Relaxed structures from a DFT study of an N dangling bond (backed by two Si) near the interface of Si4O5N2 on Si(001)

They can include metastable forms and reference structures, such as a clean host or a free molecule. Learned potentials proposed many of the starting structures, and made any amorphous part.

A reaction's end (H7N22O54Si154, net moment 1 μB), relaxed in r2SCAN:
237
Lattice="11.5491 0 0 0 11.5491 0 -0.5436 -0.5228 28.8671" pbc="T T T"
O 10.916 7.306 0.136
O 0.394 11.349 0.333
O 3.307 11.329 0.362
Si 9.304 3.843 0.544
Si 10.296 11.417 0.504
Si 2.199 3.552 0.638
O 5.149 6.027 0.597
Si 4.569 7.539 0.645
Si 4.955 11.259 0.621
Si 5.19 3.281 0.8
Si 9.477 7.444 0.97
Si 2.267 7.587 0.998
Si 1.845 11.352 1.137
Si 9.562 1.795 1.814
O 5.54 8.072 1.849
Si 5.473 5.232 2.03
Si 1.794 5.526 2.021
Si 9.549 9.567 1.959
Si 5.493 1.469 2.14
Si 1.84 1.837 2.249
Si 9.388 5.519 2.212
Si 5.534 9.659 2.297
Si 1.818 9.407 2.388
Si 7.59 1.722 3.265
Si 11.351 1.862 3.413
Si 7.4 5.599 3.404
Si 11.404 5.554 3.42
Si 7.62 9.648 3.393
Si 3.649 5.553 3.499
Si 11.333 9.458 3.511
Si 3.704 1.722 3.632
Si 3.684 9.564 3.746
Si 7.5 3.653 4.734
Si 7.501 7.603 4.702
Si 7.585 -0.068 4.82
Si 11.359 7.495 4.81
Si 11.363 11.447 4.788
Si 3.699 3.686 4.92
Si 11.378 3.707 4.864
Si 3.701 7.504 4.876
Si 3.646 11.444 5.06
Si 9.408 7.532 6.133
Si 9.476 -0.104 6.196
Si 1.746 3.682 6.238
Si 5.647 3.672 6.215
Si 9.415 3.701 6.165
Si 1.736 7.534 6.185
Si 5.644 7.553 6.183
Si 5.663 11.426 6.225
Si 1.666 -0.112 6.256
Si 9.421 5.63 7.54
Si 1.714 9.474 7.536
Si 9.447 9.478 7.508
Si 1.725 1.782 7.617
Si 5.627 1.768 7.596
Si 9.456 1.795 7.573
Si 1.746 5.628 7.579
Si 5.646 5.626 7.553
Si 5.62 9.48 7.552
Si 3.681 1.755 8.924
Si 7.538 1.761 8.945
Si 3.698 5.636 8.917
Si 7.535 5.633 8.947
Si 11.354 5.635 8.925
Si 3.653 9.497 8.872
Si 7.541 9.49 8.909
Si 11.358 9.487 8.902
Si 11.364 1.781 8.96
Si -0.171 -0.16 10.311
Si 3.662 -0.166 10.286
Si 7.526 -0.158 10.319
Si -0.173 3.7 10.293
Si 3.683 3.681 10.261
Si 7.522 3.686 10.275
Si -0.171 7.589 10.271
Si 3.661 7.598 10.255
Si 7.533 7.584 10.279
Si 9.438 3.648 11.617
Si 1.771 3.663 11.638
Si 5.598 3.69 11.629
Si 9.464 7.611 11.629
Si 5.585 7.665 11.611
Si 1.764 -0.169 11.69
Si 5.568 -0.158 11.665
Si 9.458 -0.153 11.682
Si 1.748 7.565 11.657
Si 9.483 5.618 12.84
Si 5.535 5.7 12.846
Si 5.565 1.764 13.017
Si 1.755 5.593 12.963
Si 1.746 1.759 13.06
Si 9.445 1.763 13.053
Si 1.803 9.465 13.085
Si 5.616 9.527 13.114
Si 9.45 9.498 13.076
Si 7.517 5.782 14.043
Si -0.214 5.442 14.254
Si 3.694 5.681 14.312
Si -0.185 1.71 14.446
Si 7.483 1.729 14.385
Si 3.674 1.815 14.439
Si -0.154 9.422 14.408
Si 3.713 9.463 14.533
Si 7.558 9.63 14.52
Si 7.331 3.866 15.284
Si -0.127 7.364 15.535
Si 7.532 7.552 15.591
Si 3.612 3.814 15.742
Si -0.186 -0.234 15.816
Si 3.73 -0.097 15.821
Si -0.262 3.617 15.838
Si 3.734 7.477 15.881
Si 7.621 -0.008 16.063
Si 9.066 3.865 16.758
Si 5.624 4.451 16.799
Si 9.485 7.082 16.791
Si 1.681 6.885 16.943
Si 1.744 0.174 17.037
H 1.722 1.671 17.021
Si 5.785 6.805 16.957
Si 1.708 4.371 17.076
Si 5.575 -0.037 17.32
N 9.287 5.429 17.421
Si 9.681 -0.034 17.496
O 8.296 2.755 17.766
O 1.366 7.865 18.223
O 5.359 10.111 18.206
O 6.044 3.956 18.339
N 5.641 1.35 18.425
N 9.764 7.637 18.417
O 10.241 1.122 18.543
O 2.007 3.672 18.53
O 6.297 6.973 18.504
O 9.459 10.232 18.458
Si 6.897 2.597 18.608
Si 9.702 6.008 18.968
Si 1.839 -0.052 19.38
Si 9.378 8.936 19.433
O 11.142 5.459 19.454
N 3.557 -0.103 19.609
O 3.412 8.668 19.552
Si 4.423 9.94 19.556
Si 1.802 8.375 19.697
Si 4.533 1.323 19.801
Si 7.137 7.052 19.902
N 1.044 1.487 19.955
Si 1.925 3.044 20.038
N 7.79 8.662 20.02
Si 10.866 1.326 20.057
O 7.406 2.313 20.103
N 8.481 5.92 20.134
N 1.182 9.993 20.057
N 3.487 2.527 20.576
O 1.356 7.109 20.673
O 7.558 -0.304 20.8
Si 0.436 5.707 20.844
O 10.368 9.027 20.76
O 5.408 9.707 20.813
O 10.6 -0.011 20.914
O 10.14 2.5 20.907
O 1.326 4.307 20.928
H 6.117 6.828 20.925
Si 7.013 9.744 21.078
Si 7.047 1.182 21.237
Si -0.105 10.19 21.194
N 5.367 1.153 21.339
Si 9.024 5.659 21.758
N 10.737 5.897 22.023
H 2.897 0.542 22.099
Si 3.889 1.62 22.09
O 8.615 4.161 22.227
Si 9.245 2.681 22.28
O 7.986 1.656 22.457
O 8.058 6.699 22.543
O 7.313 9.282 22.612
O 0.549 10.372 22.671
H 1.356 2.549 23.281
Si 7.217 7.823 23.325
O 5.624 7.457 23.367
H 1.352 3.276 23.455
O 10.145 2.428 23.58
O 4.025 2.014 23.663
Si 11.023 6.186 23.74
O 10.676 7.806 23.986
Si 1.008 10.869 24.176
H 7.068 4.382 24.328
N 0.881 5.583 24.303
O 2.508 -0.062 24.375
O 9.641 5.553 24.424
O 3.217 8.107 24.358
O 0.032 0.518 24.639
Si 4.691 7.521 24.689
Si 3.586 1.032 24.921
Si 10.49 1.659 24.949
N 7.815 7.746 24.928
N 0.869 9.453 25.12
N 7.113 4.946 25.166
Si 8.396 6.08 25.295
Si 10.879 8.736 25.289
O 4.907 0.247 25.442
O 4.609 6.034 25.369
O 9.783 9.916 25.454
O 9.203 0.929 25.626
Si 2.182 8.473 25.578
N 5.369 8.626 25.834
Si 1.339 5.58 25.879
O 11.019 2.759 25.99
Si 7.052 8.829 26.04
N 7.271 10.552 26.042
O 3.042 1.946 26.141
Si 5.735 5.151 26.154
Si 8.9 11.017 26.247
O 1.894 7.07 26.328
O 2.463 4.485 26.413
Si 5.936 -0.081 26.659
O 10.883 7.88 26.664
O 2.944 9.412 26.662
N 5.095 3.68 26.789
N 8.867 6.141 26.933
Si 3.389 3.31 26.982
N 0.027 5.244 27.027
Si 4.435 9.117 27.167
O 6.495 1.3 27.308
Si -0.378 3.621 27.335
O 6.285 6.03 27.422
Si 10.47 6.489 27.39
O 7.453 8.379 27.561
Si 6.076 2.76 27.905
Si 7.628 6.787 27.924
N 5.098 10.547 27.896
O 9.22 11.016 27.852
O 0.697 2.8 28.227
O 4.375 7.923 28.244
O 9.887 3.582 28.305
O 7.417 3.451 28.494
H 1.19 7.331 28.525
N 3.187 2.986 28.723

A reaction's end (H7N22O54Si154, net moment 1 μB), relaxed in r2SCAN:
237
Lattice="11.5491 0 0 0 11.5491 0 -0.5436 -0.5228 28.8671" pbc="T T T"
O 10.91 7.293 0.163
O 3.304 11.324 0.324
O 0.396 11.351 0.3
Si 10.302 11.418 0.499
Si 9.298 3.843 0.568
O 5.148 6.024 0.592
Si 4.947 11.252 0.625
Si 2.195 3.559 0.655
Si 4.572 7.535 0.652
Si 5.194 3.283 0.826
Si 9.466 7.448 1.005
Si 2.272 7.588 1.014
Si 1.846 11.351 1.121
Si 9.561 1.789 1.811
O 5.555 8.072 1.838
Si 5.47 5.235 2.037
Si 1.792 5.526 2.023
Si 9.552 9.58 1.96
Si 5.485 1.457 2.135
Si 1.837 1.827 2.233
Si 9.378 5.516 2.228
Si 5.534 9.663 2.286
Si 1.817 9.422 2.378
Si 7.583 1.72 3.263
Si 11.352 1.859 3.412
Si 7.389 5.603 3.417
Si 11.402 5.559 3.428
Si 7.616 9.652 3.39
Si 3.648 5.56 3.506
Si 11.337 9.455 3.513
Si 3.696 1.723 3.631
Si 3.688 9.565 3.739
Si 7.495 3.649 4.735
Si 7.496 7.609 4.705
Si 7.581 -0.067 4.819
Si 11.353 7.498 4.813
Si 11.361 11.447 4.783
Si 3.697 3.686 4.916
Si 11.376 3.703 4.86
Si 3.696 7.513 4.874
Si 3.639 11.447 5.052
Si 9.405 7.532 6.138
Si 9.475 -0.106 6.194
Si 1.744 3.683 6.237
Si 5.642 3.672 6.217
Si 9.412 3.7 6.164
Si 1.733 7.534 6.187
Si 5.639 7.556 6.185
Si 5.656 11.426 6.222
Si 1.665 -0.114 6.254
Si 9.417 5.629 7.542
Si 1.706 9.475 7.536
Si 9.442 9.479 7.511
Si 1.722 1.781 7.614
Si 5.624 1.767 7.595
Si 9.452 1.793 7.572
Si 1.743 5.628 7.579
Si 5.647 5.627 7.553
Si 5.615 9.482 7.553
Si 3.678 1.754 8.923
Si 7.535 1.761 8.946
Si 3.696 5.634 8.917
Si 11.352 5.633 8.928
Si 3.646 9.497 8.872
Si 7.536 9.491 8.912
Si 11.355 9.486 8.905
Si 11.363 1.781 8.961
Si 7.531 5.631 8.951
Si -0.176 -0.16 10.314
Si 3.658 -0.167 10.286
Si 7.522 -0.158 10.322
Si -0.177 3.698 10.297
Si 3.683 3.679 10.263
Si 7.52 3.683 10.279
Si -0.175 7.588 10.275
Si 3.659 7.598 10.256
Si 7.53 7.584 10.283
Si 9.435 3.647 11.621
Si 1.77 3.661 11.639
Si 5.596 3.688 11.633
Si 9.461 7.609 11.632
Si 5.581 7.662 11.612
Si 1.762 -0.169 11.689
Si 5.563 -0.158 11.665
Si 9.454 -0.153 11.686
Si 1.746 7.562 11.657
Si 9.479 5.617 12.846
Si 5.535 5.698 12.852
Si 5.561 1.761 13.021
Si 1.754 5.59 12.966
Si 1.745 1.758 13.063
Si 9.442 1.763 13.06
Si 1.802 9.465 13.083
Si 5.614 9.526 13.115
Si 9.447 9.497 13.079
Si 7.514 5.777 14.048
Si -0.216 5.441 14.254
Si 3.692 5.676 14.314
Si -0.185 1.711 14.445
Si 7.478 1.727 14.386
Si 3.672 1.815 14.442
Si -0.153 9.422 14.403
Si 3.711 9.462 14.532
Si 7.554 9.627 14.52
Si 7.326 3.861 15.292
Si -0.127 7.366 15.532
Si 7.527 7.551 15.596
Si -0.185 -0.235 15.815
Si 3.734 -0.098 15.824
Si -0.266 3.615 15.841
Si 3.61 3.811 15.753
Si 3.731 7.477 15.879
Si 7.619 -0.012 16.063
Si 9.065 3.86 16.755
Si 5.621 4.447 16.807
Si 9.485 7.086 16.781
Si 1.681 6.883 16.935
Si 1.746 0.174 17.033
H 1.729 1.673 17.049
Si 5.777 6.8 16.954
Si 1.7 4.374 17.072
Si 5.579 -0.04 17.32
N 9.285 5.43 17.417
Si 9.68 -0.039 17.483
O 8.302 2.761 17.787
O 1.365 7.848 18.236
O 5.361 10.111 18.218
N 5.65 1.344 18.44
O 6.04 3.955 18.355
N 9.771 7.634 18.421
O 10.242 1.119 18.538
O 6.278 6.975 18.513
O 9.47 10.235 18.469
Si 6.9 2.601 18.616
O 1.98 3.711 18.557
Si 9.698 6.006 18.953
Si 1.842 -0.055 19.37
Si 9.383 8.936 19.429
O 11.13 5.44 19.463
N 3.558 -0.104 19.625
O 3.411 8.666 19.57
Si 4.425 9.938 19.561
Si 1.802 8.374 19.695
Si 4.539 1.319 19.803
Si 7.132 7.059 19.892
Si 10.866 1.323 20.042
N 1.044 1.487 19.959
Si 1.921 3.039 20.036
N 7.795 8.662 20.021
O 7.404 2.32 20.12
N 8.48 5.92 20.128
N 1.182 9.99 20.063
N 3.484 2.526 20.578
O 1.352 7.101 20.685
O 7.556 -0.303 20.813
Si 0.441 5.7 20.823
O 10.366 9.026 20.772
O 5.409 9.703 20.823
O 10.6 -0.005 20.917
O 10.145 2.504 20.896
H 6.138 6.829 20.941
O 1.322 4.294 20.98
Si 7.013 9.743 21.077
Si 7.048 1.184 21.245
Si -0.107 10.195 21.189
N 5.367 1.156 21.356
Si 9.009 5.645 21.735
H 5.599 4.284 22.04
N 10.744 5.87 22.033
H 2.898 0.533 22.097
Si 3.88 1.62 22.085
O 8.623 4.156 22.232
Si 9.254 2.673 22.267
O 8.001 1.649 22.465
O 8.094 6.694 22.563
O 7.317 9.273 22.612
O 0.536 10.375 22.678
Si 7.228 7.818 23.324
O 5.639 7.431 23.37
O 10.183 2.451 23.561
O 3.947 2.054 23.657
H 1.241 4.718 23.744
Si 10.957 6.165 23.721
O 10.798 7.751 24.071
Si 1.008 10.894 24.169
H 7.062 4.393 24.329
N 0.858 5.465 24.311
O 3.225 8.096 24.338
O 2.518 -0.066 24.374
O 9.644 5.538 24.463
O 0.059 0.561 24.635
Si 4.705 7.516 24.69
Si 3.582 1.043 24.922
Si 10.489 1.676 24.943
N 7.834 7.752 24.926
N 0.877 9.489 25.131
N 7.105 4.954 25.169
Si 8.381 6.087 25.322
Si 10.903 8.76 25.344
O 4.916 0.275 25.425
O 4.596 6.03 25.374
O 9.788 9.922 25.43
Si 2.195 8.506 25.546
O 9.208 0.93 25.599
N 5.376 8.623 25.824
O 11.001 2.795 25.979
Si 1.347 5.552 25.966
Si 7.058 8.835 26.039
N 7.272 10.558 26.026
O 3.028 1.951 26.141
Si 5.729 5.147 26.167
O 1.808 7.08 26.217
Si 8.9 11.023 26.241
O 2.474 4.472 26.395
Si 5.933 -0.076 26.658
O 10.876 7.918 26.72
O 2.957 9.384 26.657
N 5.094 3.675 26.795
N 8.866 6.157 26.947
Si 3.4 3.29 27.016
N 0.003 5.261 27.011
Si 4.452 9.105 27.175
O 6.492 1.302 27.305
Si -0.396 3.621 27.351
O 6.289 6.037 27.418
Si 10.455 6.514 27.427
O 7.452 8.385 27.557
O 9.228 11.018 27.834
Si 6.078 2.757 27.929
N 5.099 10.542 27.884
Si 7.622 6.797 27.951
O 0.72 2.834 28.202
O 4.373 7.89 28.221
O 9.887 3.6 28.322
O 7.429 3.453 28.479
H 1.207 7.309 28.527
N 3.189 2.989 28.732

A reaction's end (H7N22O54Si154, net moment 1 μB), relaxed in r2SCAN:
237
Lattice="11.5491 0 0 0 11.5491 0 -0.5436 -0.5228 28.8671" pbc="T T T"
O 10.922 7.311 0.13
O 0.398 11.354 0.323
O 3.311 11.335 0.354
Si 9.308 3.849 0.538
Si 10.3 11.425 0.491
Si 2.201 3.557 0.631
O 5.151 6.033 0.59
Si 4.574 7.546 0.635
Si 4.959 11.267 0.61
Si 5.194 3.286 0.795
Si 9.483 7.451 0.964
Si 2.271 7.592 0.991
Si 1.849 11.357 1.128
Si 9.566 1.8 1.807
O 5.544 8.078 1.841
Si 9.554 9.574 1.95
Si 5.477 5.238 2.023
Si 1.798 5.531 2.014
Si 5.497 1.473 2.134
Si 1.843 1.841 2.242
Si 9.393 5.524 2.206
Si 5.54 9.666 2.287
Si 1.822 9.412 2.38
Si 7.594 1.725 3.259
Si 11.355 1.864 3.407
Si 7.404 5.603 3.397
Si 11.408 5.559 3.413
Si 7.624 9.652 3.384
Si 3.653 5.556 3.492
Si 11.337 9.463 3.504
Si 3.707 1.725 3.625
Si 3.689 9.568 3.737
Si 7.504 3.656 4.727
Si 7.505 7.607 4.694
Si 7.589 -0.066 4.813
Si 11.363 7.499 4.803
Si 11.367 11.45 4.782
Si 3.703 3.689 4.914
Si 11.382 3.71 4.857
Si 3.706 7.508 4.869
Si 3.65 11.446 5.053
Si 9.412 7.534 6.126
Si 1.67 -0.11 6.25
Si 9.48 -0.103 6.19
Si 1.75 3.684 6.231
Si 5.651 3.674 6.208
Si 9.419 3.703 6.158
Si 1.74 7.536 6.178
Si 5.648 7.556 6.175
Si 5.667 11.428 6.218
Si 5.65 5.628 7.546
Si 9.425 5.632 7.533
Si 1.718 9.475 7.531
Si 5.624 9.481 7.546
Si 9.451 9.479 7.503
Si 1.73 1.784 7.611
Si 5.631 1.77 7.59
Si 9.46 1.796 7.567
Si 1.75 5.63 7.572
Si 3.685 1.755 8.918
Si 7.542 1.761 8.94
Si 3.703 5.636 8.91
Si 7.539 5.633 8.941
Si 11.358 5.635 8.919
Si 3.657 9.496 8.867
Si 7.544 9.49 8.904
Si 11.362 9.487 8.896
Si 11.368 1.781 8.955
Si 3.666 7.597 10.25
Si -0.167 -0.16 10.306
Si 3.666 -0.167 10.281
Si 7.53 -0.158 10.314
Si -0.169 3.699 10.288
Si 3.687 3.681 10.256
Si 7.526 3.686 10.269
Si -0.167 7.588 10.266
Si 7.537 7.583 10.273
Si 9.442 3.647 11.612
Si 1.775 3.662 11.633
Si 5.602 3.689 11.624
Si 9.468 7.609 11.623
Si 5.589 7.662 11.606
Si 1.768 -0.171 11.685
Si 5.572 -0.159 11.66
Si 9.462 -0.155 11.677
Si 1.752 7.563 11.651
Si 9.486 5.616 12.836
Si 5.539 5.698 12.843
Si 5.568 1.762 13.013
Si 9.449 1.761 13.049
Si 1.759 5.591 12.958
Si 1.75 1.757 13.055
Si 1.808 9.462 13.079
Si 5.62 9.524 13.109
Si 9.454 9.495 13.071
Si 7.521 5.777 14.04
Si -0.21 5.439 14.249
Si 3.697 5.678 14.307
Si -0.18 1.707 14.441
Si 7.487 1.726 14.381
Si 3.677 1.812 14.435
Si -0.15 9.418 14.401
Si 3.717 9.46 14.528
Si 7.561 9.626 14.515
Si 7.333 3.862 15.282
Si -0.124 7.36 15.531
Si 7.536 7.548 15.588
Si 3.613 3.811 15.738
Si -0.181 -0.239 15.809
Si 3.735 -0.101 15.817
Si -0.26 3.613 15.834
Si 3.738 7.474 15.877
Si 7.623 -0.013 16.058
Si 9.067 3.859 16.758
Si 5.626 4.446 16.796
Si 9.489 7.077 16.789
Si 1.685 6.881 16.939
Si 1.748 0.165 17.033
H 1.726 1.663 17.023
Si 5.788 6.801 16.954
Si 1.708 4.368 17.071
Si 5.579 -0.043 17.319
N 9.29 5.424 17.419
Si 9.685 -0.042 17.486
O 8.297 2.751 17.767
O 1.371 7.857 18.221
O 5.361 10.103 18.202
O 6.042 3.95 18.336
N 5.647 1.341 18.428
N 9.771 7.631 18.415
O 10.244 1.116 18.531
O 2.002 3.674 18.528
O 6.301 6.969 18.501
O 9.466 10.225 18.451
Si 6.898 2.593 18.609
Si 9.706 6.002 18.967
Si 1.844 -0.064 19.376
Si 9.384 8.931 19.428
O 11.145 5.449 19.453
N 3.562 -0.112 19.608
O 3.417 8.658 19.551
Si 4.428 9.93 19.553
Si 1.808 8.361 19.697
Si 4.537 1.314 19.802
N 1.046 1.475 19.946
Si 7.141 7.051 19.899
Si 10.868 1.317 20.045
Si 1.922 3.033 20.03
N 7.795 8.661 20.014
O 7.402 2.317 20.107
N 8.484 5.917 20.132
N 1.187 9.981 20.057
N 3.485 2.518 20.565
O 1.364 7.091 20.669
O 7.557 -0.301 20.797
Si 0.438 5.691 20.845
O 10.372 9.021 20.757
O 5.414 9.702 20.81
O 10.602 -0.019 20.903
O 10.14 2.495 20.889
O 1.31 4.277 20.937
H 6.122 6.829 20.923
Si 7.018 9.744 21.074
Si 7.05 1.184 21.241
Si -0.101 10.184 21.19
N 5.368 1.155 21.347
Si 9.028 5.657 21.756
N 10.739 5.896 22.02
H 2.897 0.535 22.09
Si 3.88 1.622 22.083
O 8.624 4.157 22.223
Si 9.259 2.679 22.269
H 3.874 5.298 22.433
O 7.999 1.654 22.455
O 8.06 6.695 22.542
O 7.323 9.282 22.606
O 0.55 10.375 22.667
H 3.251 5.268 22.84
Si 7.224 7.825 23.322
O 5.631 7.462 23.364
O 10.183 2.427 23.555
O 3.967 2.039 23.654
Si 11.027 6.188 23.737
O 10.675 7.809 23.978
Si 1.015 10.869 24.171
H 7.067 4.39 24.325
N 0.889 5.596 24.298
O 2.518 -0.072 24.375
O 9.646 5.555 24.423
O 3.22 8.109 24.353
O 0.055 0.53 24.636
Si 4.695 7.526 24.683
Si 3.58 1.039 24.916
Si 10.503 1.664 24.935
N 7.821 7.751 24.925
N 0.872 9.453 25.114
N 7.115 4.952 25.165
Si 8.401 6.084 25.292
Si 10.881 8.738 25.281
O 4.919 0.273 25.423
O 4.614 6.046 25.376
O 9.789 9.922 25.444
O 9.211 0.933 25.6
Si 2.185 8.475 25.573
N 5.373 8.636 25.825
Si 1.343 5.584 25.874
O 11.02 2.766 25.981
Si 7.056 8.836 26.033
N 7.276 10.56 26.031
O 3.04 1.947 26.143
Si 5.739 5.158 26.154
Si 8.906 11.026 26.233
O 1.9 7.074 26.328
O 2.467 4.489 26.41
Si 5.94 -0.07 26.645
O 10.885 7.884 26.657
O 2.947 9.417 26.655
N 5.098 3.684 26.785
N 8.871 6.146 26.93
Si 3.392 3.315 26.979
N 0.03 5.248 27.021
Si 4.439 9.126 27.157
O 6.503 1.308 27.299
Si -0.375 3.625 27.327
O 6.291 6.034 27.424
Si 10.474 6.493 27.385
O 7.457 8.386 27.554
O 9.227 11.032 27.838
Si 6.08 2.765 27.9
Si 7.633 6.795 27.92
N 5.099 10.56 27.882
O 0.701 2.804 28.218
O 4.382 7.933 28.238
O 9.891 3.583 28.297
O 7.42 3.457 28.49
H 1.193 7.337 28.518
N 3.191 2.991 28.72

A reaction's end (H7N22O54Si154, net moment 1 μB), relaxed in r2SCAN:
237
Lattice="11.5491 0 0 0 11.5491 0 -0.5436 -0.5228 28.8671" pbc="T T T"
O 10.917 7.294 0.158
O 3.309 11.325 0.318
O 0.401 11.351 0.294
Si 10.306 11.419 0.493
Si 2.2 3.559 0.648
Si 9.303 3.844 0.563
O 5.154 6.024 0.586
Si 4.576 7.536 0.646
Si 4.952 11.253 0.62
Si 5.2 3.283 0.82
Si 9.473 7.448 0.999
Si 2.276 7.588 1.008
Si 1.851 11.352 1.114
Si 9.565 1.79 1.805
O 5.558 8.072 1.833
Si 5.475 5.236 2.031
Si 1.796 5.526 2.015
Si 9.556 9.58 1.954
Si 5.49 1.457 2.129
Si 1.841 1.828 2.226
Si 9.382 5.516 2.223
Si 5.538 9.663 2.28
Si 1.822 9.423 2.372
Si 7.588 1.72 3.257
Si 11.357 1.859 3.405
Si 7.393 5.604 3.411
Si 11.406 5.559 3.422
Si 7.62 9.652 3.384
Si 3.652 5.56 3.499
Si 11.342 9.455 3.507
Si 3.701 1.724 3.624
Si 3.692 9.566 3.733
Si 7.499 3.649 4.729
Si 7.501 7.609 4.699
Si 7.586 -0.066 4.813
Si 11.358 7.498 4.806
Si 11.366 11.448 4.777
Si 3.701 3.686 4.909
Si 11.381 3.703 4.854
Si 3.7 7.513 4.868
Si 3.644 11.447 5.046
Si 9.409 7.532 6.131
Si 1.669 -0.114 6.248
Si 9.48 -0.106 6.188
Si 1.748 3.683 6.231
Si 5.646 3.672 6.21
Si 9.417 3.7 6.158
Si 1.737 7.534 6.181
Si 5.643 7.556 6.179
Si 5.66 11.426 6.216
Si 5.651 5.627 7.547
Si 9.421 5.63 7.536
Si 1.711 9.475 7.53
Si 5.62 9.482 7.547
Si 9.447 9.479 7.505
Si 1.726 1.781 7.608
Si 5.628 1.767 7.589
Si 9.457 1.793 7.566
Si 1.747 5.629 7.573
Si 3.682 1.755 8.917
Si 7.539 1.761 8.94
Si 3.7 5.634 8.911
Si 7.536 5.631 8.945
Si 11.356 5.633 8.921
Si 3.651 9.497 8.866
Si 7.54 9.491 8.905
Si 11.359 9.486 8.899
Si 11.367 1.781 8.955
Si 3.663 7.598 10.249
Si -0.172 -0.16 10.308
Si 3.662 -0.167 10.28
Si 7.526 -0.158 10.316
Si -0.172 3.698 10.291
Si 3.687 3.679 10.257
Si 7.524 3.683 10.273
Si -0.171 7.588 10.268
Si 7.534 7.584 10.276
Si 9.439 3.647 11.615
Si 1.774 3.661 11.633
Si 5.6 3.688 11.626
Si 9.465 7.609 11.626
Si 5.585 7.663 11.606
Si 1.766 -0.169 11.683
Si 5.567 -0.158 11.659
Si 9.458 -0.153 11.679
Si 1.75 7.562 11.651
Si 9.483 5.617 12.84
Si 5.539 5.699 12.845
Si 5.565 1.761 13.014
Si 1.758 5.59 12.96
Si 1.749 1.758 13.057
Si 9.446 1.763 13.053
Si 1.806 9.465 13.077
Si 5.618 9.526 13.108
Si 9.451 9.497 13.072
Si 7.518 5.778 14.041
Si -0.212 5.441 14.247
Si 3.696 5.676 14.308
Si -0.181 1.711 14.439
Si 7.482 1.727 14.38
Si 3.676 1.815 14.436
Si -0.149 9.422 14.397
Si 3.715 9.462 14.526
Si 7.558 9.627 14.513
Si 7.33 3.861 15.285
Si -0.123 7.366 15.526
Si 7.531 7.551 15.59
Si 3.613 3.81 15.747
Si -0.182 -0.235 15.809
Si 3.738 -0.098 15.817
Si -0.262 3.615 15.834
Si 3.735 7.476 15.873
Si 7.623 -0.012 16.057
Si 9.069 3.86 16.748
Si 5.625 4.447 16.8
Si 9.488 7.086 16.774
Si 5.781 6.801 16.948
Si 1.685 6.882 16.929
Si 1.749 0.175 17.027
H 1.732 1.673 17.041
Si 1.704 4.374 17.065
Si 5.583 -0.041 17.314
N 9.288 5.43 17.41
Si 9.683 -0.039 17.477
O 8.306 2.761 17.78
O 1.369 7.846 18.23
O 5.364 10.111 18.212
O 6.044 3.954 18.348
N 5.653 1.344 18.434
N 9.774 7.635 18.415
O 10.245 1.118 18.532
O 6.283 6.975 18.507
O 9.473 10.235 18.463
Si 6.904 2.6 18.609
O 1.983 3.71 18.551
Si 9.701 6.006 18.946
Si 1.846 -0.055 19.363
Si 9.386 8.936 19.423
O 11.133 5.441 19.456
N 3.562 -0.105 19.619
O 3.415 8.665 19.564
Si 4.429 9.938 19.555
Si 1.806 8.373 19.689
Si 4.542 1.319 19.797
Si 7.136 7.059 19.886
Si 10.869 1.323 20.036
N 1.047 1.486 19.953
Si 1.924 3.037 20.03
N 7.798 8.662 20.015
O 7.407 2.319 20.113
N 8.484 5.921 20.122
N 1.185 9.989 20.057
N 3.486 2.526 20.572
O 1.356 7.099 20.679
O 7.559 -0.304 20.806
Si 0.444 5.699 20.816
O 10.37 9.025 20.765
O 5.412 9.702 20.817
O 10.603 -0.005 20.911
O 10.148 2.504 20.89
H 6.142 6.829 20.935
O 1.323 4.292 20.973
Si 7.017 9.742 21.071
Si 7.051 1.183 21.238
Si -0.104 10.194 21.183
N 5.37 1.159 21.35
Si 9.013 5.644 21.729
N 10.748 5.869 22.027
H 2.899 0.53 22.091
Si 3.882 1.617 22.078
O 8.624 4.155 22.225
Si 9.257 2.673 22.261
O 8.003 1.649 22.458
H 3.756 5.04 22.609
O 8.099 6.695 22.558
O 7.321 9.272 22.606
O 0.539 10.375 22.672
Si 7.232 7.818 23.319
O 5.644 7.431 23.365
O 3.953 2.052 23.65
O 10.185 2.451 23.555
H 1.274 4.746 23.725
Si 10.961 6.164 23.715
O 10.8 7.75 24.065
Si 1.012 10.894 24.162
H 7.075 4.384 24.331
N 0.862 5.465 24.306
O 3.229 8.095 24.333
O 2.521 -0.065 24.368
O 9.649 5.537 24.458
O 0.062 0.561 24.628
Si 4.709 7.516 24.685
Si 3.586 1.042 24.916
Si 10.492 1.676 24.936
N 7.838 7.752 24.921
N 0.881 9.488 25.124
N 7.111 4.955 25.164
Si 8.386 6.088 25.316
Si 10.907 8.759 25.337
O 4.92 0.274 25.419
O 4.602 6.032 25.372
O 9.792 9.922 25.424
Si 2.2 8.506 25.541
O 9.211 0.93 25.592
N 5.381 8.624 25.818
O 11.002 2.794 25.973
Si 1.353 5.553 25.96
Si 7.062 8.836 26.034
N 7.276 10.557 26.02
O 3.033 1.952 26.134
Si 5.735 5.148 26.163
O 1.815 7.081 26.214
Si 8.904 11.023 26.235
O 2.481 4.473 26.389
Si 5.937 -0.077 26.651
O 10.882 7.919 26.714
O 2.962 9.385 26.651
N 5.1 3.675 26.789
N 8.871 6.158 26.941
Si 3.406 3.29 27.01
N 0.008 5.261 27.003
Si 4.456 9.106 27.169
O 6.496 1.302 27.298
Si -0.391 3.622 27.344
O 6.295 6.037 27.413
Si 10.461 6.515 27.42
O 7.456 8.385 27.552
O 9.232 11.019 27.827
Si 6.084 2.757 27.923
Si 7.628 6.798 27.946
N 5.104 10.543 27.878
O 0.728 2.834 28.193
O 4.378 7.892 28.216
O 9.896 3.601 28.32
O 7.437 3.452 28.471
H 1.212 7.311 28.521
N 3.195 2.99 28.726
